Relaxed point defects in YAs (Fm-3m)

Each is one defect in a periodic cell, named by the atoms that it adds and removes. Nearby atoms may have rearranged, and its site needn't be the most stable one. Unless it was free, the lattice is the bulk crystal's, which may come from another functional.

One As vacancy (As26Y27), relaxed in r2SCAN:
53
Lattice="8.7372 0 -8.7372 0 -8.7372 -8.7372 -17.4745 17.4745 17.4745" pbc="T T T"
As 2.912 -5.825 -11.648
Y 2.912 -5.825 -8.803
As 0.016 -5.825 -8.721
As 2.912 -2.929 -8.721
Y 5.825 -2.912 -8.737
As -2.911 -5.825 -5.825
Y -0.066 -5.825 -5.825
Y -2.908 -2.908 -5.825
As 0.016 -2.929 -5.825
Y 2.912 -2.846 -5.825
Y -0.004 -0.004 -5.825
As 2.912 -0.002 -5.825
Y -5.825 -2.908 -2.908
As -2.914 -2.914 -2.914
Y 0 -2.912 -2.912
Y -2.912 0 -2.912
As 0.002 0.002 -2.914
As -2.929 2.912 -2.929
Y -0.004 2.912 -2.908
Y -5.825 2.912 -2.846
As -8.736 0.002 0.002
Y -5.825 -0.004 -0.004
As -2.914 0.002 0.002
Y 0 0 0
As -5.825 2.912 -0.002
Y -2.908 2.912 -0.004
As -8.736 5.823 0.002
Y -5.825 5.829 -0.004
As -2.914 5.823 0.002
Y 0 5.825 0
Y -11.584 2.912 2.912
As -8.739 2.912 2.912
Y -5.825 2.912 2.912
Y -8.741 5.829 2.912
As -5.825 5.826 2.912
Y -11.646 8.733 2.912
Y -5.825 8.671 2.912
As -8.721 8.754 2.912
As -2.929 8.754 2.912
Y -11.65 5.825 5.825
As -8.736 5.823 5.823
Y -14.562 8.733 5.829
As -11.651 8.739 5.823
Y -8.737 8.737 5.825
As -5.825 8.754 5.808
Y -11.646 11.65 5.829
As -8.721 11.65 5.808
Y -11.65 8.737 8.737
Y -8.741 11.65 8.733
As -14.562 8.754 8.754
As -11.666 11.65 8.754
As -11.666 14.546 11.65
As -14.562 14.546 14.546
